Relaxed crystal structures

HoOs2B2 (Fddd), relaxed in r2SCAN:
{"group": "Fddd", "origin": 2, "cell": {"a": 6.73, "b": 8.859, "c": 9.686}, "sites": [["Ho", "8a", 0.125, 0.125, 0.125], ["Os", "16g", 0.125, 0.125, 0.4854], ["B", "16f", 0.125, 0.4327, 0.125]]}

HoRu2B2 (Fddd), relaxed in r2SCAN:
{"group": "Fddd", "origin": 2, "cell": {"a": 6.634, "b": 8.852, "c": 9.629}, "sites": [["Ho", "8a", 0.125, 0.125, 0.125], ["Ru", "16g", 0.125, 0.125, 0.4859], ["B", "16f", 0.125, 0.4345, 0.125]]}

NaPd2B2 (Fddd), relaxed in r2SCAN:
{"group": "Fddd", "origin": 2, "cell": {"a": 5.847, "b": 9.45, "c": 10.659}, "sites": [["Na", "8a", 0.125, 0.125, 0.125], ["Pd", "16g", 0.125, 0.125, 0.4932], ["B", "16f", 0.125, 0.4508, 0.125]]}

BaRh2B2 (Fddd), relaxed in r2SCAN:
{"group": "Fddd", "origin": 2, "cell": {"a": 6.215, "b": 9.524, "c": 10.816}, "sites": [["Ba", "8a", 0.125, 0.125, 0.125], ["Rh", "16g", 0.125, 0.125, 0.4938], ["B", "16f", 0.125, 0.4583, 0.125]]}

CaCo2B2 (Fddd), relaxed in r2SCAN:
{"group": "Fddd", "origin": 2, "cell": {"a": 5.565, "b": 8.642, "c": 9.901}, "sites": [["Ca", "8a", 0.125, 0.125, 0.125], ["Co", "16g", 0.125, 0.125, 0.4979], ["B", "16f", 0.125, 0.4494, 0.125]]}

LaRu2B2 (Fddd), relaxed in r2SCAN:
{"group": "Fddd", "origin": 2, "cell": {"a": 6.505, "b": 9.168, "c": 10.142}, "sites": [["La", "8a", 0.125, 0.125, 0.125], ["Ru", "16g", 0.125, 0.125, 0.4883], ["B", "16f", 0.125, 0.4468, 0.125]]}

ThRu2B2 (Fddd), relaxed in r2SCAN:
{"group": "Fddd", "origin": 2, "cell": {"a": 6.53, "b": 9.026, "c": 10.089}, "sites": [["Th", "8a", 0.125, 0.125, 0.125], ["Ru", "16g", 0.125, 0.125, 0.4879], ["B", "16f", 0.125, 0.4429, 0.125]]}

YRh2B2 (Fddd), relaxed in r2SCAN:
{"group": "Fddd", "origin": 2, "cell": {"a": 6.194, "b": 9.14, "c": 10.078}, "sites": [["Y", "8a", 0.125, 0.125, 0.125], ["Rh", "16g", 0.125, 0.125, 0.4915], ["B", "16f", 0.125, 0.4401, 0.125]]}
